Relaxed structures: Pm-3m RuAl(110) on Fm-3m Al(110)

8 cells of RuAl(110) on 9 of Al(110), with [1-10] along [1-1-4]; the film is strained by +0.2% and +0.2% in the plane and +0.0% along its normal. The learned potential PET-MAD placed the film on the substrate, for up to three pairs of terminations. DFT then relaxed up to 6 Å on each side of the interface, with the rest of the substrate held and the rest of the film rigid, and the same atoms of each slab alone.

The interface (129 Al and 48 Ru atoms), relaxed in r2SCAN+rVV10:
177
Lattice="2.8127 7.9555 0 -11.2508 3.9777 0 0 0 38.4" pbc="T T F"
Al 0 0.001 7.314
Al -8.438 3.978 7.314
Al -5.626 3.978 7.314
Al -2.813 3.978 7.314
Al 0 3.978 7.314
Al -8.438 7.956 7.314
Al -5.626 7.956 7.314
Al -2.813 7.956 7.314
Al 0 7.956 7.314
Al -4.22 1.988 8.634
Al -1.407 1.988 8.634
Al -9.845 5.965 8.634
Al -7.033 5.965 8.634
Al -4.22 5.965 8.634
Al -1.407 5.965 8.634
Al 1.405 5.965 8.634
Al -7.033 9.943 8.634
Al -4.22 9.943 8.634
Al -8.437 3.976 10.106
Al -5.624 3.976 10.106
Al -2.812 3.976 10.106
Al 0.001 3.976 10.106
Al -8.437 7.954 10.106
Al -5.624 7.954 10.106
Al -2.812 7.954 10.106
Al 0.001 7.954 10.106
Al -8.437 11.932 10.106
Al -4.218 1.987 11.476
Al -1.405 1.987 11.476
Al -9.843 5.965 11.476
Al -7.031 5.965 11.476
Al -4.218 5.965 11.476
Al -1.405 5.965 11.476
Al 1.407 5.965 11.476
Al -7.031 9.943 11.476
Al -4.218 9.943 11.476
Al 0 0 12.916
Al -8.438 3.978 12.916
Al -5.625 3.978 12.916
Al -2.813 3.978 12.916
Al 0 3.978 12.916
Al -8.438 7.956 12.916
Al -5.625 7.956 12.916
Al -2.813 7.956 12.916
Al 0 7.956 12.916
Al -4.193 5.951 14.218
Al 1.422 5.963 14.184
Al -4.176 9.972 14.177
Al -4.247 2 14.34
Al -9.848 5.924 14.314
Al -1.414 5.977 14.304
Al -7.016 9.938 14.336
Al -1.451 1.909 14.36
Al -7.069 6.021 14.402
Al -0.075 3.734 15.714
Al -2.844 4.024 15.708
Al -0.09 7.943 15.816
Al -5.889 4.039 15.922
Al 2.761 7.878 15.919
Al -2.91 8.043 15.91
Al -8.678 4.35 16.291
Al -7.551 8.105 16.406
Al -5.162 6.655 16.511
Al -5.228 9.568 16.482
Al 1.349 5.644 16.712
Al -1.366 5.884 17.024
Al -4.246 2.239 17.071
Al -1.508 1.859 17.205
Al -8.051 6.198 18.319
Al -6.892 10.342 18.39
Al 0.059 3.645 18.52
Al -5.221 4.861 18.507
Al -10.383 4.989 18.453
Al -3.545 9.281 18.548
Al -7.478 3.657 18.611
Al -2.579 3.975 18.634
Al -3.272 6.64 18.704
Al 1.542 7.348 18.665
Al -5.941 7.777 18.724
Al -0.992 8.136 18.683
Al -8.8 8.685 18.806
Ru -9.598 6.73 20.286
Ru -6.746 5.658 20.371
Ru -5.308 9.7 20.37
Ru -8.174 10.643 20.478
Ru -3.885 4.764 20.553
Ru -2.52 8.557 20.602
Ru -1.153 3.696 20.66
Ru 0.282 7.702 20.715
Al -0.476 1.246 20.818
Al -3.249 2.203 20.792
Al -5.938 3.159 20.789
Al -8.902 4.229 20.799
Al 0.89 5.239 20.863
Al -1.74 6.144 20.88
Al -4.646 7.175 20.941
Al -7.411 8.153 20.917
Ru -7.443 3.703 22.736
Al -8.16 6.174 22.73
Al -6.737 10.175 22.738
Ru -1.825 1.722 22.844
Ru -4.635 2.699 22.811
Al 0.296 3.194 22.775
Al -2.539 4.195 22.811
Ru -10.263 4.704 22.772
Al -5.345 5.177 22.765
Al 1.712 7.181 22.807
Ru -6.049 7.671 22.845
Al -1.124 8.177 22.839
Ru -8.863 8.668 22.796
Al -3.938 9.18 22.765
Ru -0.413 5.679 22.899
Ru -3.227 6.674 22.864
Al -0.403 1.207 24.91
Al -3.234 2.206 24.919
Al -6.062 3.209 24.894
Ru -1.115 3.695 24.913
Al -8.844 4.193 24.886
Ru -3.943 4.686 24.907
Al 1.015 5.185 24.933
Ru -6.75 5.69 24.88
Al -1.831 6.19 24.945
Ru -9.553 6.675 24.882
Al -4.636 7.179 24.935
Ru 0.294 7.677 24.92
Al -7.461 8.178 24.922
Ru -2.535 8.684 24.909
Ru -5.343 9.667 24.877
Ru -8.137 10.662 24.886
Ru -1.822 1.711 27.009
Ru -4.634 2.705 27.009
Al 0.287 3.202 26.993
Ru -7.447 3.7 27.009
Al -2.526 4.196 26.993
Ru -10.26 4.694 27.009
Al -5.338 5.191 26.993
Ru -0.415 5.688 27.009
Al -8.151 6.185 26.993
Ru -3.228 6.683 27.009
Al 1.693 7.18 26.993
Ru -6.041 7.677 27.009
Al -1.119 8.174 26.993
Ru -8.854 8.672 27.009
Al -3.932 9.168 26.993
Al -6.745 10.163 26.993
Al -0.417 1.21 29.109
Al -3.229 2.205 29.109
Al -6.042 3.199 29.109
Ru -1.119 3.696 29.075
Al -8.855 4.194 29.109
Ru -3.932 4.69 29.075
Al 0.99 5.188 29.109
Ru -6.745 5.685 29.075
Al -1.823 6.183 29.109
Ru -9.558 6.679 29.075
Al -4.636 7.177 29.109
Ru 0.287 7.674 29.075
Al -7.449 8.171 29.109
Ru -2.526 8.668 29.075
Ru -5.339 9.662 29.075
Ru -8.151 10.657 29.075
Al 0.287 3.199 31.145
Al -2.526 4.193 31.145
Al -5.338 5.188 31.145
Al -8.151 6.182 31.145
Al 1.693 7.177 31.145
Al -1.119 8.171 31.145
Al -3.932 9.166 31.145
Al -6.745 10.16 31.145
Ru -1.822 1.707 31.178
Ru -4.635 2.701 31.178
Ru -7.447 3.696 31.178
Ru -10.26 4.69 31.178
Ru -0.416 5.684 31.178
Ru -3.228 6.679 31.178
Ru -6.041 7.673 31.178
Ru -8.854 8.668 31.178

The strained slab of Pm-3m RuAl(110) alone (48 Al and 48 Ru atoms), relaxed in r2SCAN+rVV10:
96
Lattice="2.8127 7.9555 0 -11.2508 3.9777 0 0 0 24" pbc="T T F"
Al -0.409 1.216 6.786
Al -3.223 2.208 6.786
Al -6.035 3.204 6.786
Ru -1.114 3.701 6.765
Al -8.848 4.197 6.786
Ru -3.925 4.694 6.765
Al 0.996 5.191 6.786
Ru -6.739 5.689 6.765
Al -1.816 6.188 6.786
Ru -9.55 6.683 6.765
Al -4.629 7.18 6.786
Ru 0.294 7.678 6.765
Al -7.441 8.177 6.786
Ru -2.521 8.673 6.765
Ru -5.331 9.666 6.765
Ru -8.146 10.662 6.765
Al 0.293 3.203 8.848
Al -2.52 4.197 8.849
Al -5.333 5.191 8.848
Al -8.145 6.186 8.849
Al 1.699 7.18 8.849
Al -1.113 8.175 8.848
Al -3.926 9.169 8.849
Al -6.739 10.164 8.848
Ru -1.817 1.711 8.867
Ru -4.63 2.705 8.867
Ru -7.442 3.7 8.867
Ru -10.255 4.694 8.868
Ru -0.41 5.689 8.868
Ru -3.223 6.683 8.867
Ru -6.036 7.678 8.867
Ru -8.848 8.672 8.867
Ru -1.113 3.701 10.944
Ru -3.926 4.695 10.944
Ru -6.738 5.69 10.944
Ru -9.551 6.684 10.944
Ru 0.293 7.679 10.944
Ru -2.519 8.673 10.944
Ru -5.332 9.668 10.944
Ru -8.145 10.662 10.944
Al -0.41 1.215 10.954
Al -3.222 2.209 10.954
Al -6.035 3.204 10.954
Al -8.848 4.198 10.954
Al 0.997 5.193 10.954
Al -1.816 6.187 10.954
Al -4.629 7.182 10.954
Al -7.442 8.176 10.954
Al 0.293 3.204 13.04
Al -2.519 4.199 13.04
Al -5.332 5.193 13.04
Al -8.145 6.188 13.04
Al 1.699 7.182 13.04
Al -1.113 8.177 13.04
Al -3.926 9.171 13.04
Al -6.739 10.165 13.04
Ru -1.816 1.713 13.056
Ru -4.628 2.708 13.056
Ru -7.441 3.702 13.056
Ru -10.254 4.697 13.056
Ru -0.409 5.691 13.056
Ru -3.222 6.686 13.056
Ru -6.035 7.68 13.056
Ru -8.847 8.674 13.056
Ru -1.113 3.699 15.123
Ru -3.926 4.693 15.123
Ru -6.739 5.688 15.123
Ru -9.552 6.682 15.123
Ru 0.293 7.676 15.123
Ru -2.52 8.671 15.123
Ru -5.333 9.665 15.123
Ru -8.145 10.66 15.123
Al -0.411 1.213 15.156
Al -3.223 2.207 15.156
Al -6.036 3.202 15.156
Al -8.849 4.196 15.156
Al 0.996 5.191 15.156
Al -1.817 6.185 15.156
Al -4.63 7.18 15.156
Al -7.442 8.174 15.156
Ru -1.816 1.709 17.225
Ru -4.629 2.704 17.225
Al 0.293 3.202 17.192
Ru -7.441 3.698 17.225
Al -2.519 4.196 17.192
Ru -10.254 4.693 17.225
Al -5.332 5.19 17.192
Ru -0.41 5.687 17.225
Al -8.145 6.185 17.192
Ru -3.222 6.682 17.225
Al 1.699 7.179 17.192
Ru -6.035 7.676 17.225
Al -1.113 8.174 17.192
Ru -8.848 8.67 17.225
Al -3.926 9.168 17.192
Al -6.739 10.163 17.192
